Relaxed structures from a DFT study of these cases:
- W on Ga's site with added H near the interface of amorphous SiO2 on amorphous InGaZnO4 (model 2)
- W on Ga's site near the interface of amorphous SiO2 on amorphous InGaZnO4 (model 2)

They can include metastable forms and reference structures, such as a clean host or a free molecule. Learned potentials proposed many of the starting structures, and made any amorphous part.

A periodic cell (Ga19In20O150Si35WZn20, charge +1, net moment 2 μB), relaxed in r2SCAN:
245
Lattice="11 0 0 0 11 0 0 0 26.7144" pbc="T T T"
In 0.001 9.024 0.044
In 8.428 5.772 0.076
Zn 9.034 1.156 0.211
O 6.998 1.451 0.15
O 3.545 9.035 0.152
O 7.253 3.947 0.534
Zn 10.765 3.509 0.576
O 6.725 6.885 0.71
Zn 5.902 0.144 0.913
O 6.809 9.461 0.912
O 9.755 10.547 1.004
Ga 2.575 10.499 1.084
Zn 2.667 7.539 1.216
O 9.747 7.804 1.29
Zn 2.41 2.535 1.687
O 3.946 6.2 1.665
O 4.261 0.043 1.784
O 9.574 2.411 1.778
O 1.451 9.174 1.806
O 1.064 4.052 1.984
O 1.678 0.835 2.15
O 9.101 5.305 2.097
In 8.507 9.221 2.26
Zn 10.635 0.734 2.36
Zn 10.71 6.564 2.366
In 5.729 6.593 2.527
In 7.902 3.412 2.56
O 1.499 6.827 2.939
O 3.543 3.288 2.996
In 2.822 5.206 3.153
O 6.65 1.982 3.411
O 7.468 7.603 3.414
Ga 4.577 10.265 3.45
O 6.751 5.038 3.628
Ga 1.655 8.589 3.608
O 8.931 10.778 3.59
In 0.033 3.61 3.729
O 3.556 8.748 3.703
Ga 8.497 5.959 3.823
O 6.366 10.166 3.834
Zn 4.855 2.375 4.011
Zn 1.963 0.85 4.24
O 0.18 1.631 4.183
O 9.133 4.025 4.416
O 4.451 6.22 4.394
O 10.076 6.693 4.443
O 3.895 0.622 4.509
Ga 7.395 0.647 4.466
O 0.958 10.014 4.646
Zn 6.733 8.556 5.012
Zn 10.191 0.166 5.053
O 1.539 4.587 5.068
Ga 5.718 5.124 5.306
Ga 3.737 7.66 5.427
O 1.827 7.738 5.527
O 4.572 3.575 5.65
O 8.672 1.244 5.764
O 5.005 8.974 5.994
O 8.405 9.183 5.98
Ga 2.717 3.505 6.106
In 0.297 6.224 6.107
O 6.661 6.785 6.135
O 6.185 0.994 6.269
O 2.222 1.698 6.264
In 9.036 3.257 6.423
O 7.039 4.269 6.384
Ga 1.215 9.383 6.423
In 4.336 0.042 6.518
O 3.987 6.596 7.009
O 10.816 10.738 7.006
Zn 5.979 2.814 7.206
O 9.562 5.332 7.175
Ga 7.779 5.835 7.247
O 2.689 9.948 7.301
Zn 7.743 0.689 7.465
Ga 0.784 1.37 7.455
O 10.852 2.953 7.469
Zn 5.519 7.702 7.538
O 0.018 8.247 7.464
W 9.286 9.179 7.482
O 2.795 3.997 7.873
O 7.994 2.477 8.179
O 1.115 6.03 8.22
Ga 2.992 5.822 8.32
O 8.46 7.734 8.396
O 4.435 0.688 8.588
O 8.364 10.327 8.724
Zn 0.056 4.435 8.768
Zn 3.281 2.399 8.851
O 5.447 3.164 9.021
O 7.132 5.6 8.983
O 5.432 8.815 9.011
O 1.607 1.297 9.095
In 3.553 9.774 9.209
Ga 0.709 7.749 9.299
O 2.575 7.83 9.603
O 4.147 5.784 9.791
Ga 8.753 6.228 9.8
Ga 8.582 2.725 9.882
Ga 5.695 4.762 9.875
O 9.943 1.519 10.129
O 0.327 9.515 10.072
O 9.411 4.409 10.185
Zn 9.725 10.62 10.231
O 10.401 6.949 10.291
In 5.324 1.456 10.425
In 6.885 8.886 10.446
Ga 0.682 1.96 10.526
O 3.612 2.605 10.8
O 0.998 3.804 10.767
O 7.349 2.13 11.15
Ga 3.656 7.107 11.132
O 3.403 10.591 11.088
O 7.905 7.109 11.197
O 5.996 10.667 11.31
Ga 2.714 3.921 11.615
O 8.606 9.722 11.566
O 5.968 4.768 11.693
In 1.5 10.078 11.723
O 5.298 7.9 11.84
Zn 10.548 4.693 11.921
O 0.842 1.073 12.105
O 2.979 5.677 12.213
In 9.65 7.94 12.279
O 2.689 8.254 12.338
In 7.47 0.35 12.576
Zn 6.955 3.415 12.673
In 6.694 6.408 12.794
In 4.319 9.687 12.798
O 10.765 6.297 12.905
Zn 1.456 7.022 13.213
O 0.263 9.091 13.29
O 2.567 3.407 13.381
O 6.12 1.934 13.525
O 8.083 4.759 13.549
O 10.332 3.472 13.604
O 8.954 0.715 13.849
O 8.147 7.598 13.838
O 2.415 10.505 13.806
In 0.935 2.097 13.889
O 5.66 10.544 14.139
In 3.447 5.049 14.257
O 5.254 6.224 14.385
Si 1.109 9.863 14.485
Si 9.182 4.114 14.589
Si 5.589 1.048 14.782
O 0.147 0.08 15.007
O 2.169 6.478 15.096
Si 9.503 10.993 15.156
O 4.109 1.5 15.253
O 8.306 3.041 15.438
Si 8.147 8.117 15.372
O 8.951 9.502 15.35
O 4.004 8.249 15.579
O 1.624 2.51 15.725
Si 5.274 7.242 15.687
O 1.402 8.891 15.732
O 9.863 5.033 15.759
O 6.573 8.16 15.785
Si 2.507 7.764 16.048
O 6.577 1.193 16.067
O 3.885 3.972 16.148
Si 3.14 2.416 16.153
O 9.168 0.796 16.506
Si 7.979 1.882 16.51
O 8.839 7.238 16.513
O 5.065 6.228 16.931
Si 9.401 5.848 17.088
Si 4.646 4.75 17.423
O 2.552 7.541 17.629
O 3.15 1.956 17.683
O 5.924 3.913 17.857
O 8.245 5.078 17.915
O 7.975 2.439 18.02
O 10.562 6.193 18.158
O 0.738 0.788 18.415
Si 7.401 3.852 18.529
O 3.628 4.837 18.646
Si 2.003 1.779 18.803
Si 2.575 7.933 19.202
O 1.383 3.197 19.26
O 9.859 9.781 19.262
O 2.991 9.469 19.468
Si 10.847 0.057 19.572
Si 10.853 6.561 19.719
O 1.127 7.545 19.782
O 2.878 1.095 19.985
O 3.647 7.049 20.005
O 7.37 3.887 20.135
Si 3.791 5.457 20.146
O 9.918 1.142 20.362
O 9.681 7.432 20.441
O 0.118 5.16 20.509
Si 2.551 10.614 20.539
Si 9.281 8.995 20.608
O 0.953 10.512 20.638
Si 1.25 4.002 20.659
O 5.25 5.242 20.728
O 2.647 4.746 21.029
O 7.689 9.057 20.967
Si 6.49 4.459 21.372
Si 9.388 0.595 21.803
O 0.979 2.874 21.787
O 9.813 9.982 21.843
O 7.765 0.547 21.907
O 3.185 10.493 21.992
O 5.876 3.246 22.243
Si 7.234 10.019 22.224
O 7.337 5.484 22.257
O 5.643 9.881 22.321
O 10.039 1.516 22.956
Si 4.398 10.617 23.025
Si 0.465 2.264 23.18
O 4.878 1.109 23.4
O 9.626 4.983 23.392
O 8.833 7.406 23.366
Si 8.27 5.883 23.512
Si 5.317 2.638 23.608
O 7.834 9.73 23.714
O 1.396 1.213 24.018
O 3.966 3.381 24.175
O 0.482 3.475 24.238
O 0.95 6.01 24.263
Si 8.88 8.675 24.372
O 3.891 9.923 24.386
Si 10.789 4.896 24.483
O 6.471 2.829 24.747
O 3.232 7.347 24.803
O 10.314 9.197 24.83
O 7.571 5.636 24.92
Si 2.062 6.377 25.378
O 5.599 8.331 25.444
Si 4.015 8.658 25.368
Si 1.228 1.255 25.641
Si 3.473 3.531 25.703
O 8.185 8.189 25.79
O 2.751 4.96 25.91
O 10.254 4.914 26.04
O 10.809 1.813 26.198
O 2.402 2.354 26.242
O 1.553 10.797 26.257
Si 6.378 2.913 26.363
Si 6.758 8.242 26.534
O 1.306 7.156 26.579
O 4.77 3.186 26.665

A periodic cell (Ga19In20O150Si35WZn20, charge +3), relaxed in r2SCAN:
245
Lattice="11 0 0 0 11 0 0 0 26.7144" pbc="T T T"
O 1.337 7.033 0.037
O 6.949 1.361 0.145
In 0.018 9.1 0.142
Zn 8.96 1.12 0.163
O 3.629 9.185 0.159
O 7.14 3.871 0.328
Zn 10.609 3.49 0.509
O 6.69 6.854 0.713
Zn 5.86 0.031 0.925
O 6.9 9.438 0.905
O 9.763 10.603 1.028
Ga 2.571 10.638 1.111
Zn 2.82 7.725 1.219
Zn 2.309 2.716 1.629
Zn 0.14 6.31 1.584
O 9.937 7.864 1.553
O 3.956 6.309 1.702
O 4.241 0.141 1.827
O 9.457 2.443 1.756
O 0.9 4.284 1.828
O 8.997 5.245 1.827
O 1.55 9.216 1.792
O 1.63 0.98 2.131
In 7.722 3.449 2.317
In 8.591 9.329 2.301
Zn 10.597 0.877 2.378
In 5.749 6.705 2.562
O 3.405 3.413 2.999
O 1.365 6.836 3.083
In 2.895 5.394 3.268
O 6.594 2.108 3.39
Ga 8.594 6.139 3.403
O 7.591 7.715 3.415
Ga 4.589 10.325 3.479
O 6.889 5.11 3.558
Ga 1.637 8.635 3.611
O 8.971 10.943 3.591
In 0.129 3.854 3.716
O 3.587 8.78 3.68
O 6.41 10.262 3.727
Zn 4.776 2.479 3.97
Zn 1.978 0.98 4.224
O 0.216 1.901 4.165
O 9.933 5.392 4.425
O 4.572 6.331 4.391
O 3.919 0.704 4.509
Ga 7.388 0.781 4.452
O 1.061 10.154 4.552
Zn 10.227 0.373 5.029
Zn 6.845 8.72 5.033
O 1.661 4.709 5.083
Ga 5.871 5.195 5.282
Ga 3.77 7.799 5.437
O 1.831 7.882 5.539
O 8.728 1.575 5.617
O 4.656 3.721 5.598
O 9.986 8.005 5.764
O 5.091 9.08 5.942
In 0.3 6.302 5.958
O 6.737 6.797 6.101
O 8.133 9.767 6.109
O 6.267 1.053 6.206
Ga 2.843 3.678 6.164
O 2.382 1.871 6.274
O 7.195 4.259 6.322
Ga 1.228 9.552 6.405
In 4.397 0.142 6.522
In 9.16 3.28 6.685
O 0.022 0.032 6.768
O 4.071 6.734 6.972
O 9.642 5.29 7.127
Zn 6.147 2.819 7.202
Ga 7.882 5.852 7.224
Zn 7.908 0.581 7.308
W 9.319 8.906 7.251
O 2.794 9.964 7.25
Ga 0.951 1.491 7.446
Zn 5.641 7.787 7.472
O 10.998 3.052 7.638
O 2.851 4.153 7.936
O 1.235 6.245 7.911
O 0.126 8.775 7.919
O 8.435 7.616 8.071
O 8.041 2.329 8.242
Ga 3.065 6.034 8.308
O 8.778 10.253 8.503
O 4.495 0.656 8.6
Zn 0.288 4.655 8.739
Zn 3.354 2.499 8.866
O 5.452 3.146 8.959
O 7.234 5.485 8.954
O 5.509 8.812 9.011
O 1.72 1.291 9.099
In 3.581 9.737 9.179
Ga 0.647 7.619 9.35
O 2.539 7.757 9.636
O 10.479 6.22 9.749
Ga 5.714 4.729 9.84
O 4.27 5.881 9.751
Ga 8.592 2.471 9.985
O 10.002 1.321 10.134
Ga 8.719 5.791 10.05
Zn 9.702 10.43 10.212
In 5.319 1.387 10.428
Ga 0.71 1.882 10.514
In 6.764 8.775 10.616
O 9.113 4.096 10.68
O 10.998 8.961 10.655
O 3.692 2.623 10.811
O 0.995 3.73 10.762
O 3.286 10.482 11.053
O 7.283 1.913 11.173
Ga 3.678 7.041 11.187
O 8.028 7.064 11.181
O 5.841 10.579 11.402
Ga 2.685 3.845 11.646
O 6.091 4.722 11.633
O 8.448 9.706 11.571
In 1.46 9.966 11.832
O 5.335 7.803 11.912
Zn 10.551 4.548 12.014
O 0.875 1.004 12.111
O 3.023 5.592 12.2
In 9.665 8.04 12.327
O 2.739 8.189 12.396
Zn 7.006 3.333 12.638
O 10.814 6.336 12.59
In 7.359 0.258 12.679
In 6.77 6.304 12.838
In 4.283 9.664 12.838
Zn 1.419 7.014 13.268
O 2.526 3.361 13.405
O 0.311 8.97 13.476
O 6.11 1.927 13.577
O 8.081 4.674 13.604
O 10.351 3.415 13.672
O 8.957 0.609 13.836
O 8.206 7.525 13.842
In 0.937 2.011 13.921
O 2.417 10.465 13.854
O 5.64 10.531 14.167
In 3.427 5.005 14.273
O 5.263 6.142 14.372
Si 9.178 4.031 14.648
Si 1.144 9.83 14.61
Si 5.561 1.037 14.828
O 0.15 0.052 15.043
O 2.136 6.463 15.078
Si 9.501 10.925 15.168
O 4.076 1.474 15.279
O 8.993 9.418 15.341
Si 8.169 8.048 15.384
O 8.325 2.938 15.472
O 4.024 8.168 15.567
Si 5.298 7.166 15.673
O 6.584 8.105 15.729
O 1.598 2.467 15.755
O 9.855 4.984 15.784
O 1.478 8.907 15.873
O 6.551 1.137 16.106
Si 2.535 7.708 16.074
Si 3.111 2.388 16.191
O 3.848 3.947 16.16
O 9.137 0.687 16.527
Si 7.968 1.79 16.545
O 8.822 7.176 16.544
O 5.122 6.16 16.924
Si 9.373 5.781 17.122
Si 4.648 4.702 17.43
O 2.605 7.39 17.631
O 3.136 1.927 17.718
O 5.894 3.807 17.843
O 8.196 4.999 17.897
O 7.975 2.352 18.046
O 10.515 6.118 18.206
O 0.708 0.777 18.442
Si 7.373 3.763 18.515
O 3.632 4.834 18.648
Si 1.987 1.748 18.837
Si 2.562 7.891 19.174
O 1.39 3.179 19.287
O 9.811 9.765 19.304
O 2.956 9.444 19.351
Si 10.821 0.028 19.593
Si 10.848 6.539 19.743
O 1.095 7.553 19.724
O 2.85 1.043 20.019
O 7.343 3.785 20.115
Si 3.802 5.455 20.146
O 3.6 7.043 20.054
O 9.915 1.117 20.409
O 9.694 7.408 20.496
Si 2.53 10.531 20.486
O 0.171 5.165 20.557
O 0.935 10.439 20.625
Si 1.286 3.993 20.679
O 5.294 5.293 20.66
Si 9.288 8.969 20.662
O 2.705 4.697 21.051
O 7.705 9.006 21.06
Si 6.505 4.478 21.304
Si 9.387 0.578 21.848
O 0.993 2.872 21.811
O 9.821 9.966 21.902
O 3.193 10.268 21.912
O 7.768 0.508 22.001
O 7.454 5.521 22.062
O 5.847 3.349 22.247
Si 7.263 9.972 22.311
O 5.679 9.816 22.419
Si 4.366 10.564 22.947
O 10.025 1.534 22.988
O 4.722 1.122 23.128
Si 0.455 2.272 23.187
O 9.672 4.973 23.344
Si 8.305 5.867 23.371
O 8.917 7.378 23.377
Si 5.218 2.595 23.491
O 7.867 9.673 23.814
O 1.364 1.202 24.033
O 3.891 3.328 24.136
O 0.504 3.487 24.262
O 0.976 6.04 24.339
Si 8.93 8.611 24.416
O 3.889 9.97 24.376
Si 10.811 4.916 24.456
O 6.363 2.609 24.659
O 7.455 5.554 24.688
O 3.21 7.406 24.943
O 10.341 9.143 24.933
Si 4.049 8.732 25.377
Si 2.095 6.351 25.459
O 5.632 8.37 25.457
Si 1.155 1.259 25.64
Si 3.425 3.476 25.662
O 8.23 8.013 25.823
O 2.81 4.943 25.93
O 10.206 4.964 25.998
O 10.714 1.8 26.174
O 2.293 2.385 26.25
Si 6.277 2.749 26.253
O 1.506 10.822 26.296
In 8.242 5.657 26.543
Si 6.79 8.219 26.541
O 4.697 3.041 26.621

A periodic cell (Ga19In20O150Si35WZn20, charge +3), relaxed in r2SCAN:
245
Lattice="11 0 0 0 11 0 0 0 26.7144" pbc="T T T"
In 8.436 5.793 0.025
In 0.031 9.056 0.003
Zn 9.055 1.201 0.183
O 7.034 1.488 0.192
O 3.59 9.048 0.157
Zn 10.817 3.558 0.54
O 7.281 3.975 0.529
O 6.75 6.903 0.709
Zn 5.907 0.144 0.843
O 6.827 9.477 0.891
O 9.772 10.59 0.96
Ga 2.612 10.514 1.057
Zn 2.697 7.551 1.181
O 9.799 7.869 1.296
Zn 2.462 2.572 1.654
O 3.967 6.218 1.673
O 4.287 0.081 1.77
O 9.662 2.486 1.845
O 1.492 9.197 1.788
O 1.116 4.109 1.963
O 1.695 0.872 2.121
O 9.128 5.363 2.078
In 8.542 9.272 2.212
Zn 10.681 0.75 2.306
Zn 10.759 6.601 2.313
In 7.934 3.484 2.539
In 5.751 6.643 2.511
O 1.526 6.851 2.953
O 3.509 3.289 3.065
In 2.839 5.23 3.148
O 6.671 2.082 3.416
O 7.489 7.675 3.399
Ga 4.623 10.318 3.435
O 8.998 10.866 3.52
In 0.021 3.599 3.635
O 6.789 5.107 3.623
Ga 1.7 8.62 3.571
O 3.604 8.798 3.715
Ga 8.534 6.034 3.789
O 6.415 10.244 3.828
Zn 4.881 2.428 4.046
Zn 2.027 0.88 4.145
O 0.29 1.692 4.265
Ga 7.471 0.721 4.367
O 9.184 4.09 4.411
O 4.475 6.277 4.39
O 10.092 6.788 4.419
O 3.921 0.661 4.498
O 1.018 10.049 4.591
Zn 10.228 0.237 5.015
Zn 6.775 8.627 4.99
O 1.533 4.616 5.081
Ga 5.751 5.197 5.287
Ga 3.773 7.728 5.418
O 1.849 7.771 5.54
O 8.675 1.324 5.714
O 4.571 3.678 5.681
O 8.527 9.35 5.878
In 0.3 6.239 6.038
O 5.054 9.049 5.998
Ga 2.733 3.589 6.131
O 6.701 6.843 6.115
O 6.132 1.104 6.29
O 2.401 1.755 6.378
In 9.095 3.329 6.42
O 7.055 4.313 6.362
Ga 1.249 9.432 6.362
In 4.304 0.128 6.53
O 10.898 10.797 6.911
O 4.039 6.671 7.005
O 9.573 5.385 7.09
Zn 5.965 2.906 7.184
Ga 7.808 5.858 7.217
O 2.707 9.944 7.308
Zn 7.706 0.834 7.385
Ga 0.857 1.365 7.408
O 10.933 2.958 7.414
O 10.961 8.328 7.414
Zn 5.586 7.779 7.506
W 9.272 9.197 7.451
O 2.708 4.111 7.942
O 1.116 6.125 8.143
O 8.389 7.828 8.105
O 8.044 2.56 8.188
Ga 3.021 6.039 8.356
O 8.569 10.485 8.529
O 4.444 0.647 8.638
Zn 0.701 4.25 8.637
Zn 3.323 2.42 8.832
O 5.404 3.168 8.996
O 7.177 5.605 8.963
O 1.623 1.334 9.078
O 5.467 8.789 9.054
In 3.562 9.737 9.214
Ga 0.643 7.712 9.284
O 2.545 7.758 9.579
O 4.201 5.834 9.8
Ga 8.56 2.639 9.927
Ga 5.703 4.751 9.863
Ga 8.705 5.95 9.996
O 9.94 1.454 10.128
O 10.208 6.988 10.145
O 0.301 9.461 10.065
Zn 9.707 10.577 10.29
In 5.288 1.401 10.463
Ga 0.672 1.911 10.522
O 9.198 4.264 10.553
O 0.989 3.78 10.684
In 6.714 8.758 10.66
O 3.604 2.576 10.797
O 7.29 1.99 11.135
O 3.36 10.503 11.102
Ga 3.633 7.047 11.199
O 7.826 7.018 11.238
O 5.905 10.597 11.387
O 8.522 9.65 11.509
Ga 2.685 3.864 11.624
O 6.001 4.694 11.668
In 1.458 10.028 11.729
Zn 10.504 4.541 12.025
O 5.24 7.832 11.964
O 0.827 1.038 12.103
O 2.972 5.604 12.228
In 9.598 7.891 12.265
O 2.626 8.194 12.343
In 7.383 0.273 12.64
Zn 6.977 3.33 12.655
O 10.768 6.26 12.766
In 6.685 6.276 12.884
In 4.226 9.638 12.898
Zn 1.424 6.951 13.251
O 0.19 9.062 13.262
O 2.48 3.351 13.37
O 6.083 1.9 13.543
O 8.066 4.669 13.586
O 10.317 3.393 13.668
O 8.919 0.644 13.837
O 8.141 7.523 13.838
O 2.345 10.454 13.816
In 0.911 1.999 13.938
O 5.615 10.517 14.168
In 3.383 4.952 14.304
O 5.201 6.121 14.398
Si 1.033 9.8 14.484
Si 9.162 4.044 14.65
Si 5.544 1.027 14.814
O 0.095 0.03 15.014
O 2.111 6.405 15.104
Si 9.445 10.936 15.168
O 4.055 1.467 15.254
O 8.91 9.438 15.329
Si 8.104 8.055 15.375
O 8.296 2.975 15.493
O 3.943 8.185 15.505
O 1.601 2.488 15.749
Si 5.218 7.183 15.672
O 6.515 8.108 15.719
O 1.327 8.802 15.699
O 9.849 5.011 15.765
Si 2.459 7.707 16.045
O 6.527 1.163 16.094
Si 3.111 2.374 16.197
O 3.862 3.927 16.175
O 9.106 0.716 16.522
O 8.763 7.181 16.529
Si 7.936 1.822 16.563
O 5.012 6.206 16.935
Si 9.385 5.814 17.11
Si 4.63 4.72 17.448
O 2.543 7.54 17.622
O 3.135 1.909 17.716
O 5.925 3.897 17.848
O 8.264 5.004 17.93
O 7.934 2.372 18.068
O 10.549 6.204 18.153
O 0.718 0.778 18.437
Si 7.389 3.808 18.552
O 3.619 4.802 18.668
Si 1.981 1.762 18.841
Si 2.565 7.93 19.205
O 1.374 3.194 19.268
O 9.828 9.782 19.277
O 2.981 9.464 19.472
Si 10.828 0.044 19.595
Si 10.837 6.565 19.722
O 1.116 7.542 19.774
O 2.848 1.086 20.03
O 3.641 7.038 19.99
O 7.353 3.868 20.15
Si 3.776 5.45 20.161
O 9.916 1.138 20.392
O 9.665 7.431 20.446
O 0.097 5.159 20.502
Si 9.261 8.991 20.623
O 0.934 10.479 20.65
Si 2.531 10.593 20.559
Si 1.231 4.008 20.663
O 5.236 5.237 20.742
O 2.625 4.754 21.043
O 7.67 9.053 20.986
Si 6.485 4.468 21.378
Si 9.38 0.59 21.829
O 0.955 2.886 21.795
O 7.757 0.55 21.936
O 9.794 9.973 21.865
O 3.16 10.465 22.015
O 7.346 5.508 22.232
Si 7.22 10.022 22.237
O 5.893 3.26 22.266
O 5.63 9.891 22.333
O 10.037 1.506 22.988
Si 4.384 10.628 23.027
Si 0.455 2.271 23.186
O 4.85 1.127 23.397
O 9.632 4.99 23.382
O 8.857 7.411 23.363
Si 8.276 5.894 23.487
Si 5.319 2.642 23.613
O 7.812 9.722 23.734
O 1.407 1.234 24.026
O 3.983 3.408 24.19
O 0.478 3.48 24.255
O 0.967 6.021 24.252
Si 8.892 8.685 24.356
O 3.903 9.952 24.412
Si 10.8 4.913 24.463
O 6.472 2.809 24.764
O 3.248 7.362 24.809
O 10.321 9.23 24.811
O 7.563 5.638 24.892
Si 2.073 6.391 25.368
O 5.623 8.333 25.431
Si 4.04 8.67 25.359
Si 1.249 1.28 25.642
Si 3.494 3.56 25.71
O 8.222 8.174 25.792
O 2.757 4.98 25.928
O 10.27 4.952 26.03
O 10.838 1.841 26.232
O 2.426 2.375 26.258
O 1.569 10.816 26.254
Si 6.391 2.935 26.372
Si 6.783 8.251 26.513
O 1.316 7.173 26.575
O 4.786 3.217 26.692

A periodic cell (Ga19In20O150Si35WZn20, charge +2, net moment 1 μB), relaxed in r2SCAN:
245
Lattice="11 0 0 0 11 0 0 0 26.7144" pbc="T T T"
Zn 8.946 1.11 0.133
O 6.925 1.337 0.088
O 1.297 7.014 0.05
In 0.007 9.061 0.147
O 3.611 9.139 0.166
O 7.119 3.853 0.359
Zn 10.61 3.472 0.547
O 6.678 6.839 0.707
Zn 5.837 0.026 0.883
O 6.87 9.43 0.873
O 9.748 10.581 0.988
Ga 2.563 10.623 1.081
Zn 2.778 7.683 1.256
O 9.905 7.843 1.571
O 9.412 2.39 1.696
Zn 2.24 2.728 1.677
Zn 0.106 6.284 1.683
O 3.938 6.26 1.694
O 4.231 0.132 1.798
O 8.983 5.243 1.818
O 1.526 9.228 1.783
O 0.84 4.26 1.932
O 1.617 0.963 2.079
In 8.563 9.337 2.271
Zn 10.582 0.864 2.355
In 7.752 3.461 2.359
In 5.712 6.705 2.554
O 3.427 3.396 2.983
O 1.447 6.881 3.037
In 2.869 5.353 3.28
O 6.6 2.114 3.4
Ga 8.58 6.225 3.351
O 7.523 7.76 3.384
Ga 4.587 10.342 3.459
O 6.897 5.145 3.56
Ga 1.666 8.663 3.605
O 8.97 10.919 3.569
O 3.612 8.786 3.654
O 6.4 10.28 3.723
In 10.968 3.846 3.849
Zn 4.789 2.491 3.975
O 0.24 1.836 4.129
Zn 1.986 0.971 4.168
O 10.048 5.724 4.301
Ga 7.388 0.769 4.438
O 4.561 6.33 4.397
O 3.903 0.718 4.486
O 1.091 10.162 4.558
Zn 10.244 0.334 5.002
Zn 6.827 8.738 5.029
O 1.664 4.708 5.093
Ga 5.88 5.214 5.276
Ga 3.789 7.8 5.432
O 1.869 7.899 5.532
O 8.709 1.472 5.632
O 4.662 3.734 5.606
O 10.122 8.204 5.785
In 0.325 6.379 5.914
O 5.077 9.099 5.947
O 6.752 6.815 6.108
O 6.227 1.073 6.218
Ga 2.845 3.683 6.17
O 8.086 9.745 6.162
O 2.421 1.866 6.339
O 7.21 4.275 6.304
Ga 1.208 9.54 6.412
In 4.348 0.184 6.516
In 9.197 3.264 6.545
O 0.004 0.021 6.776
O 4.084 6.748 6.986
O 9.678 5.3 7.054
Zn 6.159 2.842 7.186
Ga 7.912 5.852 7.205
Zn 7.873 0.595 7.311
W 9.34 8.966 7.286
O 2.774 9.979 7.262
Ga 0.947 1.474 7.461
Zn 5.656 7.808 7.467
O 10.973 3.024 7.652
O 2.844 4.165 7.947
O 1.244 6.288 7.891
O 0.145 8.825 8.007
O 8.514 7.608 8.053
O 8.076 2.371 8.196
Ga 3.069 6.037 8.307
O 8.758 10.286 8.547
O 4.484 0.661 8.612
Zn 0.213 4.708 8.581
Zn 3.337 2.5 8.866
O 7.25 5.508 8.943
O 5.469 3.159 8.953
O 5.513 8.813 9.021
O 1.711 1.281 9.123
In 3.58 9.741 9.174
Ga 0.652 7.617 9.362
O 10.491 6.196 9.744
O 2.541 7.76 9.668
Ga 5.727 4.745 9.825
O 4.276 5.888 9.756
Ga 8.609 2.49 9.939
Ga 8.724 5.795 10.054
O 9.999 1.328 10.171
Zn 9.716 10.435 10.236
In 5.342 1.403 10.401
Ga 0.71 1.881 10.536
In 6.771 8.789 10.617
O 9.088 4.102 10.707
O 10.989 8.945 10.701
O 3.71 2.623 10.811
O 1.008 3.701 10.849
O 7.302 1.919 11.146
O 3.287 10.463 11.062
Ga 3.68 7.043 11.191
O 8.04 7.073 11.186
O 5.849 10.595 11.399
O 6.1 4.736 11.625
O 8.45 9.709 11.591
Ga 2.706 3.83 11.666
In 1.468 9.95 11.847
O 5.345 7.81 11.918
Zn 10.568 4.55 11.998
O 0.877 0.982 12.129
O 3.036 5.587 12.212
In 9.672 8.042 12.341
O 2.753 8.18 12.425
Zn 7.042 3.342 12.595
O 10.813 6.332 12.611
In 7.376 0.279 12.662
In 6.777 6.311 12.834
In 4.298 9.672 12.829
Zn 1.421 7.012 13.277
O 2.576 3.348 13.433
O 0.323 8.96 13.506
O 6.144 1.945 13.576
O 8.082 4.677 13.614
O 10.362 3.419 13.68
O 8.96 0.605 13.851
In 0.952 2.02 13.916
O 8.209 7.527 13.857
O 2.432 10.461 13.872
O 5.652 10.543 14.162
In 3.447 5.018 14.272
O 5.279 6.155 14.384
Si 9.187 4.034 14.648
Si 1.159 9.831 14.627
Si 5.581 1.049 14.816
O 0.161 0.051 15.058
O 2.149 6.465 15.096
Si 9.512 10.923 15.177
O 4.097 1.485 15.272
Si 8.175 8.051 15.396
O 9.008 9.415 15.362
O 8.341 2.943 15.484
O 4.035 8.172 15.594
Si 5.31 7.173 15.686
O 1.605 2.46 15.759
O 9.86 4.988 15.789
O 6.592 8.117 15.75
O 1.493 8.914 15.898
O 6.561 1.141 16.105
Si 2.545 7.71 16.09
Si 3.124 2.39 16.181
O 3.858 3.951 16.163
O 9.145 0.685 16.538
Si 7.979 1.79 16.546
O 8.821 7.174 16.56
O 5.139 6.161 16.934
Si 9.376 5.778 17.128
Si 4.654 4.703 17.433
O 2.612 7.389 17.648
O 3.147 1.922 17.709
O 5.897 3.807 17.856
O 8.206 4.993 17.911
O 7.977 2.346 18.05
O 10.523 6.114 18.208
O 0.716 0.766 18.436
Si 7.377 3.756 18.523
O 3.628 4.837 18.643
Si 1.994 1.743 18.823
Si 2.564 7.887 19.19
O 1.393 3.174 19.27
O 9.823 9.75 19.299
O 2.964 9.438 19.372
Si 10.826 0.02 19.587
Si 10.851 6.532 19.746
O 1.095 7.551 19.736
O 2.858 1.042 20.009
O 7.347 3.769 20.123
Si 3.801 5.444 20.145
O 3.596 7.033 20.072
O 9.909 1.106 20.392
O 9.692 7.398 20.494
Si 2.535 10.537 20.496
O 0.176 5.155 20.554
O 5.297 5.279 20.643
O 0.94 10.444 20.627
Si 1.287 3.976 20.67
Si 9.288 8.961 20.658
O 2.707 4.677 21.046
O 7.704 9.003 21.051
Si 6.494 4.456 21.307
Si 9.384 0.571 21.837
O 0.992 2.843 21.786
O 9.822 9.96 21.891
O 3.195 10.293 21.923
O 7.766 0.5 21.988
O 7.431 5.499 22.074
O 5.811 3.325 22.227
Si 7.261 9.965 22.307
O 5.675 9.815 22.413
O 10.021 1.529 22.971
Si 4.368 10.557 22.971
O 4.736 1.108 23.182
Si 0.457 2.258 23.175
O 9.652 4.958 23.344
Si 8.288 5.854 23.38
O 8.89 7.368 23.363
Si 5.205 2.602 23.506
O 7.871 9.668 23.803
O 1.362 1.188 24.015
O 3.871 3.33 24.135
O 0.511 3.484 24.227
O 0.941 6.032 24.348
Si 8.921 8.593 24.416
O 3.881 9.936 24.381
Si 10.79 4.892 24.46
O 6.362 2.665 24.655
O 7.439 5.55 24.696
O 3.174 7.381 24.938
O 10.34 9.103 24.925
O 5.61 8.326 25.44
Si 4.027 8.694 25.384
Si 2.057 6.337 25.476
Si 1.149 1.242 25.629
Si 3.402 3.464 25.667
O 8.212 8.004 25.812
O 2.774 4.926 25.934
O 10.182 4.909 25.992
O 10.711 1.794 26.146
O 2.278 2.37 26.238
Si 6.264 2.751 26.258
O 1.505 10.797 26.258
Si 6.77 8.196 26.529
O 4.681 3.031 26.61
In 8.226 5.625 26.553
